Relaxed surfaces of MoRu4Ga3 (I4/mmm)

Miller indices refer to the conventional cell with roughly a = 4.3 Å, c = 12.1 Å. A slab's termination, or an adsorbate's site, needn't be the most stable one. Unless it was free, the lattice is the bulk crystal's, which may come from another functional.

A (001) slab (6 Ga, 2 Mo and 8 Ru atoms), relaxed in r2SCAN:
16
Lattice="4.2785 0 0 0 4.2785 0 0 0 26.6118" pbc="T T F"
Ga 0 0 7.5
Ru 2.139 0 8.815
Ru 0 2.139 8.815
Mo 2.139 2.139 10.177
Ga 0 0 10.389
Ru 2.139 0 11.843
Ru 0 2.139 11.843
Ga 0 0 13.321
Ga 2.139 2.139 13.29
Ru 2.139 0 14.768
Ru 0 2.139 14.768
Ga 2.139 2.139 16.222
Mo 0 0 16.435
Ru 2.139 0 17.796
Ru 0 2.139 17.796
Ga 2.139 2.139 19.112

A (001) slab with CO added as an adsorbate (1 C, 12 Ga, 4 Mo, 1 O and 16 Ru atoms), relaxed in r2SCAN with the first 18 atoms held:
34
Lattice="4.2785 4.2785 0 -4.2785 4.2785 0 0 0 26.6118" pbc="T T F"
Ga 0 0 6.25
Ga 0 4.278 6.25
Ru 0 2.139 7.565
Ru -2.139 4.278 7.565
Ru 2.139 4.278 7.565
Ru 0 6.418 7.565
Mo -2.139 2.139 8.927
Mo 2.139 2.139 8.927
Ga 0 0 9.139
Ga 0 4.278 9.139
Ru 0 2.139 10.593
Ru -2.139 4.278 10.593
Ru 2.139 4.278 10.593
Ru 0 6.418 10.593
Ga -2.139 2.139 12.04
Ga 2.139 2.139 12.04
Ga 0 0 12.071
Ga 0 4.278 12.071
Ru 0 2.157 13.541
Ru -2.163 4.275 13.52
Ru 2.163 4.275 13.52
Ru 0 6.408 13.548
Ga -2.092 6.412 15.014
Ga 2.092 6.412 15.014
Mo 0 4.285 15.123
Mo 0 0.014 15.176
Ru 0 2.138 16.489
Ru -2.072 4.281 16.54
Ru 2.072 4.281 16.54
Ru 0 6.581 16.828
Ga -1.985 2.076 17.894
Ga 1.985 2.076 17.894
C 0 7.367 18.521
O 0 7.835 19.585
